Relaxed crystal structures

SrCu2GeSe4 (Ama2), relaxed in HSEsol:
{"group": "Ama2", "cell": {"a": 10.713, "b": 10.665, "c": 6.493}, "sites": [["Sr", "4a", 0, 0, 0], ["Cu", "8c", 0.129, 0.2167, 0.4039], ["Ge", "4b", 0.25, 0.3531, 0.9044], ["Se", "4b", 0.25, 0.0504, 0.2402], ["Se", "4b", 0.25, 0.3945, 0.2594], ["Se", "8c", 0.0778, 0.2468, 0.7606]]}

BaAg2GeS4 (I222), no spin, relaxed in r2SCAN+rVV10:
{"group": "I222", "cell": {"a": 6.943, "b": 6.748, "c": 7.966}, "sites": [["Ba", "2a", 0, 0, 0], ["Ge", "2c", 0, 0, 0.5], ["Ag", "4j", 0, 0.5, 0.3033], ["S", "8k", 0.1883, 0.1898, 0.3422]]}

Cu2ZnGeS4 (Pmn21), relaxed in r2SCAN+rVV10:
{"group": "Pmn2_1", "cell": {"a": 7.381, "b": 6.456, "c": 6.15}, "sites": [["Cu", "4b", 0.249, 0.1699, 0], ["Zn", "2a", 0, 0.3439, 0.4922], ["Ge", "2a", 0, 0.6672, 0.9921], ["S", "2a", 0, 0.3402, 0.8718], ["S", "2a", 0, 0.6786, 0.3574], ["S", "4b", 0.2446, 0.8385, 0.8678]]}

Ag2GeS3 (Cmc21), relaxed in r2SCAN+rVV10:
{"group": "Cmc2_1", "cell": {"a": 11.673, "b": 7.033, "c": 6.421}, "sites": [["Ag", "8b", 0.1523, 0.1418, 0], ["Ge", "4a", 0, 0.3422, 0.4706], ["S", "4a", 0, 0.3581, 0.8341], ["S", "8b", 0.1585, 0.1981, 0.3869]]}

Ag2GeS3 (Cc), relaxed in r2SCAN+rVV10:
{"group": "Cc", "cell": {"a": 6.33, "b": 12.422, "c": 6.422, "beta": 92.91}, "sites": [["Ag", "4a", 0, 0.1275, 0], ["Ag", "4a", 0.0974, 0.2647, 0.6441], ["Ge", "4a", 0.0957, 0.4251, 0.1194], ["S", "4a", 0.4388, 0.0633, 0.2922], ["S", "4a", 0.4395, 0.4321, 0.129], ["S", "4a", 0.4829, 0.2262, 0.7523]]}

Ag4HgGe2S7 (Cc), relaxed in r2SCAN+rVV10:
{"group": "Cc", "cell": {"a": 17.558, "b": 6.734, "c": 10.527, "beta": 92.44}, "sites": [["Ag", "4a", 0, 0.0994, 0], ["Ag", "4a", 0.0642, 0.2729, 0.3664], ["Ag", "4a", 0.2171, 0.3087, 0.0689], ["Ag", "4a", 0.2785, 0.171, 0.4587], ["Hg", "4a", 0.4318, 0.1637, 0.1934], ["Ge", "4a", 0.1395, 0.1792, 0.7112], ["Ge", "4a", 0.35, 0.3304, 0.7823], ["S", "4a", 0.0518, 0.3319, 0.8253], ["S", "4a", 0.1076, 0.1277, 0.1663], ["S", "4a", 0.1641, 0.342, 0.5387], ["S", "4a", 0.245, 0.1672, 0.8527], ["S", "4a", 0.3147, 0.3553, 0.2512], ["S", "4a", 0.3923, 0.1848, 0.6096], ["S", "4a", 0.4328, 0.2813, 0.9425]]}

Ag4CdGe2S7 (Cc), relaxed in r2SCAN+rVV10:
{"group": "Cc", "cell": {"a": 17.477, "b": 6.755, "c": 10.557, "beta": 93.29}, "sites": [["Ag", "4a", 0, 0.1104, 0], ["Ag", "4a", 0.0689, 0.289, 0.3603], ["Ag", "4a", 0.2205, 0.3061, 0.0783], ["Ag", "4a", 0.2726, 0.1675, 0.4626], ["Cd", "4a", 0.427, 0.1657, 0.171], ["Ge", "4a", 0.1365, 0.1832, 0.7149], ["Ge", "4a", 0.3482, 0.3301, 0.7877], ["S", "4a", 0.0449, 0.3288, 0.82], ["S", "4a", 0.1085, 0.1248, 0.1671], ["S", "4a", 0.1622, 0.3501, 0.5458], ["S", "4a", 0.2434, 0.1715, 0.8593], ["S", "4a", 0.3175, 0.3531, 0.2622], ["S", "4a", 0.3894, 0.1904, 0.6143], ["S", "4a", 0.4381, 0.2837, 0.9417]]}

Ag4CdGe2S7 (Cc), no spin, relaxed in r2SCAN+rVV10:
{"group": "Cc", "cell": {"a": 17.513, "b": 6.773, "c": 10.49, "beta": 93.13}, "sites": [["Ag", "4a", 0, 0.1127, 0], ["Cd", "4a", 0.0716, 0.3157, 0.3357], ["Ag", "4a", 0.2318, 0.3245, 0.0447], ["Ag", "4a", 0.2928, 0.1997, 0.436], ["Ag", "4a", 0.4424, 0.1901, 0.1656], ["Ge", "4a", 0.1513, 0.1717, 0.7021], ["Ge", "4a", 0.3615, 0.3233, 0.7605], ["S", "4a", 0.0596, 0.3079, 0.8096], ["S", "4a", 0.121, 0.136, 0.1484], ["S", "4a", 0.1722, 0.3298, 0.5238], ["S", "4a", 0.2587, 0.1551, 0.839], ["S", "4a", 0.3264, 0.3688, 0.2315], ["S", "4a", 0.4021, 0.1622, 0.596], ["S", "4a", 0.4475, 0.2867, 0.9238]]}

Ag2GeO3 (P212121), relaxed in r2SCAN+rVV10:
{"group": "P2_12_12_1", "cell": {"a": 4.658, "b": 6.901, "c": 10.53}, "sites": [["Ag", "4a", 0.0178, 0.1065, 0.2749], ["Ag", "4a", 0.0906, 0.1263, 0.6262], ["Ge", "4a", 0.0187, 0.6301, 0.564], ["O", "4a", 0.1521, 0.9105, 0.9604], ["O", "4a", 0.1959, 0.6411, 0.7105], ["O", "4a", 0.2296, 0.3287, 0.9387]]}

Ag2GeS3 (P212121), relaxed in r2SCAN+rVV10:
{"group": "P2_12_12_1", "cell": {"a": 5.218, "b": 8.903, "c": 10.969}, "sites": [["Ag", "4a", 0.0872, 0.0868, 0.2924], ["Ag", "4a", 0.0697, 0.0857, 0.6192], ["Ge", "4a", 0.0782, 0.6271, 0.5625], ["S", "4a", 0.0864, 0.9032, 0.9696], ["S", "4a", 0.2931, 0.6343, 0.7357], ["S", "4a", 0.1879, 0.3184, 0.8972]]}
